Relaxed point defects in K2Ca4Si8O21 (P-1)

Each is one defect in a periodic cell, named by the atoms that it adds and removes. Nearby atoms may have rearranged, and its site needn't be the most stable one. Unless it was free, the lattice is the bulk crystal's, which may come from another functional.

One Si vacancy (Ca12K6O63Si23), relaxed in r2SCAN:
104
Lattice="-9.1457 6.6987 0.0048 -3.839 2.4169 -10.543 -15.1057 -4.2872 -10.5286" pbc="T T T"
O -18.931 -1.863 -20.993
O -18.158 -0.039 -18.851
Si -23.995 3.586 -18.547
O -25.044 4.818 -18.396
Ca -20.555 2.8 -17.86
O -17.206 0.294 -17.838
O -22.903 3.48 -17.394
Si -16.7 -1.187 -17.155
O -20.217 4.77 -16.752
O -17.989 -2.013 -16.724
Ca -22.42 5.615 -16.275
O -20.703 1.378 -16.088
O -15.671 -0.768 -16.012
O -14.028 1.534 -15.754
Ca -23.097 1.759 -15.42
Ca -16.339 1.769 -15.414
O -18.496 2.589 -14.895
Si -19.807 1.694 -14.797
Si -12.972 1.745 -14.58
O -22.715 4.009 -14.363
O -19.354 0.181 -14.229
O -15.857 3.855 -14.206
O -12.51 0.2 -14.135
Ca -15.802 -1.942 -13.975
Ca -18.114 4.591 -13.801
O -16.709 0.329 -13.556
O -20.833 2.289 -13.634
O -9.908 0.338 -13.316
O -13.771 2.37 -13.274
Si -21.6 3.679 -13.275
Si -18.161 -0.106 -13.122
Si -14.725 3.676 -13.097
O -20.463 4.849 -13.107
O -13.659 4.936 -13.077
O -18.147 -1.759 -13.021
Si -11.365 -0.188 -13.012
O -22.154 3.393 -11.757
O -15.33 -1.971 -11.726
O -18.707 0.508 -11.717
O -10.745 4.853 -11.657
O -14.225 7.112 -11.678
O -8.477 3.422 -11.586
O -15.269 3.506 -11.564
O -17.726 4.599 -11.568
O -11.968 0.212 -11.546
K -21.712 0.676 -11.292
K -8.158 0.554 -11.188
Si -14.367 -2.922 -10.931
K -14.891 0.511 -10.879
Si -9.907 3.793 -10.852
Si -16.676 3.753 -10.755
O -10.722 2.4 -10.731
O -17.211 2.266 -10.356
Si -18.187 0.966 -10.231
Si -11.395 1.009 -10.214
Si -13.717 7.69 -10.234
K -6.377 4.089 -10.003
K -13.127 4.16 -9.777
K -19.984 4.268 -9.821
O -13.632 -2.217 -9.573
O -5.98 1.363 -9.476
O -19.577 1.467 -9.512
O -17.472 -0.165 -9.407
O -10.367 0.129 -9.41
O -12.721 1.454 -9.383
O -9.411 4.297 -9.376
O -16.165 4.497 -9.382
O -12.799 6.713 -9.422
O -14.681 0.282 -8.079
O -9.893 6.584 -8.118
O -7.645 -0.015 -7.999
Si -9.909 4.948 -7.968
Si -13.425 1.2 -7.891
Si -6.536 1.19 -7.94
Si -16.735 5.033 -7.949
O -7.4 2.558 -7.741
O -13.977 2.747 -7.555
O -18.194 4.543 -7.58
O -11.367 4.547 -7.514
Ca -10.014 0.205 -7.191
Ca -12.303 6.88 -7.225
O -8.722 4.65 -6.854
O -12.279 0.878 -6.783
O -5.41 0.986 -6.836
O -15.556 4.74 -6.834
Si -8.273 3.092 -6.431
Si -15.038 3.207 -6.383
O -9.613 2.256 -6.215
Ca -11.831 3.077 -5.759
Ca -4.976 2.912 -5.49
O -7.236 3.244 -5.229
O -12.578 5.906 -5.237
O -14.113 3.446 -5.096
Ca -5.685 -0.787 -4.732
O -10.157 6.925 -4.42
O -7.805 0.162 -4.329
Si -11.472 6.071 -4.107
O -5.2 1.429 -3.667
O -11.014 4.518 -3.686
Ca -7.508 2.185 -3.271
O -8.392 4.662 -2.986
O -3.101 -0.041 -2.764
Si -4.07 1.246 -2.555
Si -9.839 4.172 -2.584

One Ca vacancy (Ca11K6O63Si24, net moment 2 μB), relaxed in r2SCAN:
104
Lattice="-9.1457 6.6987 0.0048 -3.839 2.4169 -10.543 -15.1057 -4.2872 -10.5286" pbc="T T T"
Si -18.328 0.641 -18.477
Si -23.978 3.596 -18.468
O -19.841 0.318 -18.258
O -24.887 4.942 -18.26
Ca -20.62 2.523 -17.72
O -17.284 0.143 -17.279
O -22.9 3.367 -17.323
Si -16.481 -1.236 -16.899
O -20.245 4.584 -16.69
O -17.572 -2.365 -16.399
Ca -22.319 5.458 -16.188
O -15.421 -0.929 -15.768
O -20.96 1.572 -15.708
O -14.13 1.616 -15.738
Ca -23.196 1.724 -15.324
Ca -16.39 1.731 -15.312
O -18.547 2.516 -14.87
Si -13.031 1.777 -14.598
Si -19.859 1.655 -14.538
O -12.554 0.224 -14.176
O -22.721 3.826 -14.179
O -15.844 3.908 -14.201
O -19.451 0.156 -14.034
Ca -18.175 4.607 -13.857
Ca -15.803 -1.997 -13.796
O -16.774 0.274 -13.494
O -9.917 0.29 -13.499
O -13.811 2.364 -13.256
O -20.646 2.325 -13.242
Si -11.37 -0.162 -13.086
Si -21.588 3.636 -13.073
Si -14.702 3.722 -13.099
O -20.519 4.886 -13.073
O -13.582 4.933 -13.08
O -18.157 -1.859 -13
Si -18.219 -0.21 -13.04
O -17.67 4.792 -11.671
O -10.759 4.763 -11.69
O -15.266 -1.861 -11.612
O -18.691 0.302 -11.564
O -11.901 0.329 -11.624
O -15.272 3.568 -11.568
O -14.28 7.015 -11.585
O -8.432 3.36 -11.485
O -22.124 3.453 -11.538
K -21.694 0.62 -11.187
K -8.119 0.601 -11.162
K -14.952 0.686 -11.206
Si -14.386 -2.868 -10.781
Si -9.882 3.782 -10.833
Si -16.718 3.86 -10.837
O -17.41 2.414 -10.59
O -10.674 2.402 -10.519
O -3.921 2.445 -10.546
Si -18.146 1.019 -10.204
Si -11.387 0.978 -10.21
Si -13.736 7.707 -10.189
K -19.964 4.192 -9.817
K -13.138 4.19 -9.824
K -6.364 4.198 -9.753
O -10.453 0.036 -9.365
O -17.2 0.094 -9.365
O -12.799 1.332 -9.447
O -5.981 1.35 -9.382
O -19.541 1.422 -9.426
O -16.265 4.502 -9.4
O -9.411 4.461 -9.425
O -12.75 6.769 -9.398
O -13.838 -2.291 -9.343
O -9.978 6.671 -8.056
Si -9.949 5.023 -8.006
O -14.355 -0.128 -7.885
O -7.674 -0.056 -7.947
Si -13.337 1.149 -7.909
Si -16.79 4.986 -7.933
Si -6.493 1.108 -7.837
O -14.293 2.464 -7.768
O -7.324 2.487 -7.539
O -18.233 4.496 -7.507
O -11.381 4.533 -7.546
Ca -9.97 0.213 -7.155
Ca -12.363 6.771 -7.168
O -8.721 4.695 -6.967
O -15.608 4.578 -6.861
O -5.386 0.661 -6.813
O -12.205 1.007 -6.796
Si -15.107 3.04 -6.445
Si -8.278 3.192 -6.428
O -9.592 2.324 -6.154
Ca -11.772 3.137 -5.639
O -14.038 3.221 -5.28
O -12.59 5.7 -5.18
O -7.498 3.597 -5.077
Ca -5.731 -0.693 -4.833
O -10.283 6.982 -4.501
O -7.883 0.208 -4.388
Si -11.514 6.015 -4.065
O -10.864 4.539 -3.667
O -5.252 1.168 -3.521
Ca -7.281 2.182 -3.339
O -8.359 4.782 -2.764
O -3.05 -0.127 -2.686
Si -4.068 1.138 -2.487
Si -9.782 4.166 -2.473
